Relaxed structures from a DFT study of MoOI adsorbed on Mo/Si-terminated tetragonal MoSi2(110)

They can include metastable forms and reference structures, such as a clean host or a free molecule. Learned potentials proposed many of the starting structures, and made any amorphous part.

A slab (IMo29OSi56), relaxed in rev-vdW-DF2 with the first 42 atoms held:
87
Lattice="12.0174 0 0 -6.0044 10.4182 0 0 0 22.5" pbc="T T F"
Si 10.746 0.245 6
Mo 8.155 0.744 6
Si 5.564 1.243 6
Si 3.021 1.733 6
Mo 0.43 2.232 6
Si 9.857 2.732 6
Si 7.314 3.222 6
Mo 4.723 3.721 6
Si 2.132 4.22 6
Si -0.411 4.71 6
Mo -3.002 5.209 6
Si 6.424 5.708 6
Si 3.881 6.198 6
Mo 1.29 6.697 6
Si -1.301 7.197 6
Si -3.844 7.686 6
Mo 5.583 8.186 6
Si 2.992 8.685 6
Si 0.449 9.175 6
Mo -2.142 9.674 6
Si -4.733 10.173 6
Mo 0 0 8.274
Si 9.426 0.499 8.274
Si 6.884 0.989 8.274
Mo 4.293 1.488 8.274
Si 1.702 1.988 8.274
Si -0.841 2.477 8.274
Mo 8.585 2.977 8.274
Si 5.994 3.476 8.274
Si 3.451 3.966 8.274
Mo 0.86 4.465 8.274
Si -1.731 4.964 8.274
Si 7.744 5.454 8.274
Mo 5.153 5.953 8.274
Si 2.562 6.452 8.274
Si 0.019 6.942 8.274
Mo -2.572 7.441 8.274
Si 6.854 7.941 8.274
Si 4.312 8.431 8.274
Mo 1.721 8.93 8.274
Si -0.871 9.429 8.274
Si -3.413 9.919 8.274
Mo 0.43 2.234 10.513
Mo 9.011 5.197 10.528
Si 3.877 6.209 10.55
Mo 1.288 6.683 10.495
Mo 5.586 8.2 10.499
Mo -2.142 9.684 10.524
Si 10.745 0.251 10.565
Mo 8.155 0.755 10.55
Si 5.57 1.241 10.62
Si 3.023 1.733 10.578
Si 9.854 2.729 10.582
Si 7.307 3.217 10.604
Mo 4.724 3.705 10.554
Si 2.134 4.215 10.561
Si -0.414 4.706 10.562
Si 6.425 5.724 10.56
Si -1.3 7.188 10.552
Si -3.843 7.692 10.555
Si 2.999 8.677 10.553
Si 0.449 9.162 10.554
Si -4.728 10.173 10.563
Mo 0.01 0.012 12.71
Mo 0.866 4.455 12.709
Mo 5.136 6.017 12.696
Mo -2.566 7.438 12.699
Mo 1.728 8.873 12.694
Si 9.444 0.462 12.836
Mo 4.296 1.444 12.849
Si 1.696 1.961 12.804
Si -0.809 2.486 12.821
Mo 8.587 3 12.807
Si 3.432 4.046 12.813
Si -1.74 4.97 12.817
Si 7.774 5.52 12.83
Si 2.539 6.445 12.803
Si 0.041 6.914 12.805
Si 6.837 7.966 12.806
Si 4.341 8.458 12.813
Si -0.881 9.349 12.8
Si -3.388 9.911 12.832
Si 6.959 0.815 12.891
Si 6.011 3.691 12.864
Mo 6.309 2.209 14.696
O 4.602 1.659 14.886
I 8.711 3.031 15.717

A slab (IMo29OSi56), relaxed in rev-vdW-DF2 with the first 42 atoms held:
87
Lattice="12.0174 0 0 -6.0044 10.4182 0 0 0 22.5" pbc="T T F"
Si 10.746 0.245 6
Mo 8.155 0.744 6
Si 5.564 1.243 6
Si 3.021 1.733 6
Mo 0.43 2.232 6
Si 9.857 2.732 6
Si 7.314 3.222 6
Mo 4.723 3.721 6
Si 2.132 4.22 6
Si -0.411 4.71 6
Mo -3.002 5.209 6
Si 6.424 5.708 6
Si 3.881 6.198 6
Mo 1.29 6.697 6
Si -1.301 7.197 6
Si -3.844 7.686 6
Mo 5.583 8.186 6
Si 2.992 8.685 6
Si 0.449 9.175 6
Mo -2.142 9.674 6
Si -4.733 10.173 6
Mo 0 0 8.274
Si 9.426 0.499 8.274
Si 6.884 0.989 8.274
Mo 4.293 1.488 8.274
Si 1.702 1.988 8.274
Si -0.841 2.477 8.274
Mo 8.585 2.977 8.274
Si 5.994 3.476 8.274
Si 3.451 3.966 8.274
Mo 0.86 4.465 8.274
Si -1.731 4.964 8.274
Si 7.744 5.454 8.274
Mo 5.153 5.953 8.274
Si 2.562 6.452 8.274
Si 0.019 6.942 8.274
Mo -2.572 7.441 8.274
Si 6.854 7.941 8.274
Si 4.312 8.431 8.274
Mo 1.721 8.93 8.274
Si -0.871 9.429 8.274
Si -3.413 9.919 8.274
Mo 8.156 0.756 10.498
Mo 0.425 2.228 10.51
Mo 4.72 3.732 10.549
Si -0.419 4.701 10.545
Mo 9.009 5.206 10.509
Mo 5.595 8.178 10.528
Mo -2.136 9.662 10.506
Si 10.747 0.252 10.559
Si 5.564 1.238 10.556
Si 3.024 1.725 10.56
Si 9.86 2.726 10.567
Si 7.304 3.224 10.556
Si 2.142 4.207 10.621
Si 6.429 5.71 10.59
Si 3.899 6.179 10.556
Mo 1.282 6.683 10.558
Si -1.294 7.184 10.574
Si -3.832 7.686 10.567
Si 3 8.716 10.553
Si 0.442 9.172 10.566
Si -4.721 10.167 10.551
Mo 0.026 0.011 12.694
Mo 4.296 1.456 12.709
Mo 8.572 2.984 12.701
Si 2.728 6.755 12.662
Mo -2.54 7.417 12.723
Mo 1.72 9.013 12.702
Si 9.412 0.541 12.814
Si 6.892 1.019 12.797
Si 1.678 1.967 12.797
Si -0.824 2.465 12.844
Si 5.987 3.454 12.812
Mo 0.85 4.415 12.775
Si -1.76 4.94 12.771
Si 7.77 5.454 12.821
Mo 5.148 6.003 12.819
Si 6.869 7.941 12.822
Si 4.396 8.546 12.849
Si -0.876 9.43 12.832
Si -3.385 9.895 12.808
Si 3.426 3.787 13.035
Si 0.018 7.01 13.04
O 0.615 5.893 14.285
Mo 2.595 5.439 14.549
I 5.072 5.733 15.688

A slab (IMo29OSi56), relaxed in rev-vdW-DF2 with the first 42 atoms held:
87
Lattice="12.0174 0 0 -6.0044 10.4182 0 0 0 22.5" pbc="T T F"
Si 10.746 0.245 6
Mo 8.155 0.744 6
Si 5.564 1.243 6
Si 3.021 1.733 6
Mo 0.43 2.232 6
Si 9.857 2.732 6
Si 7.314 3.222 6
Mo 4.723 3.721 6
Si 2.132 4.22 6
Si -0.411 4.71 6
Mo -3.002 5.209 6
Si 6.424 5.708 6
Si 3.881 6.198 6
Mo 1.29 6.697 6
Si -1.301 7.197 6
Si -3.844 7.686 6
Mo 5.583 8.186 6
Si 2.992 8.685 6
Si 0.449 9.175 6
Mo -2.142 9.674 6
Si -4.733 10.173 6
Mo 0 0 8.274
Si 9.426 0.499 8.274
Si 6.884 0.989 8.274
Mo 4.293 1.488 8.274
Si 1.702 1.988 8.274
Si -0.841 2.477 8.274
Mo 8.585 2.977 8.274
Si 5.994 3.476 8.274
Si 3.451 3.966 8.274
Mo 0.86 4.465 8.274
Si -1.731 4.964 8.274
Si 7.744 5.454 8.274
Mo 5.153 5.953 8.274
Si 2.562 6.452 8.274
Si 0.019 6.942 8.274
Mo -2.572 7.441 8.274
Si 6.854 7.941 8.274
Si 4.312 8.431 8.274
Mo 1.721 8.93 8.274
Si -0.871 9.429 8.274
Si -3.413 9.919 8.274
Mo 8.154 0.742 10.518
Mo 0.433 2.244 10.52
Mo 4.726 3.718 10.509
Mo 9.013 5.208 10.507
Mo 5.584 8.185 10.51
Mo -2.145 9.676 10.512
Si 10.742 0.245 10.559
Si 5.566 1.24 10.563
Si 3.015 1.735 10.567
Si 9.864 2.73 10.564
Si 7.313 3.219 10.562
Si 2.134 4.22 10.585
Si -0.412 4.711 10.589
Si 6.438 5.704 10.556
Si 3.889 6.196 10.554
Mo 1.29 6.692 10.579
Si -1.309 7.198 10.555
Si -3.858 7.69 10.558
Si 2.995 8.687 10.59
Si 0.448 9.178 10.591
Si -4.732 10.175 10.563
Mo -0.001 0.013 12.701
Mo 4.29 1.492 12.708
Mo 8.587 2.965 12.704
Mo 5.174 5.939 12.692
Mo -2.595 7.443 12.695
Si 9.411 0.534 12.81
Si 6.907 1.005 12.808
Si 1.664 1.991 12.827
Si -0.798 2.461 12.834
Si 5.993 3.471 12.825
Si 3.53 3.941 12.806
Si -1.818 4.965 12.809
Si 7.758 5.452 12.838
Si 6.831 7.95 12.839
Si 4.381 8.436 12.83
Mo 1.725 8.94 12.805
Si -0.931 9.463 12.827
Si -3.407 9.916 12.825
Mo 0.86 4.469 12.86
Si 2.694 6.49 12.853
Si -0.09 7.03 12.851
Mo 1.261 6.553 14.764
O 0.903 4.782 14.893
I 1.735 9.071 15.716
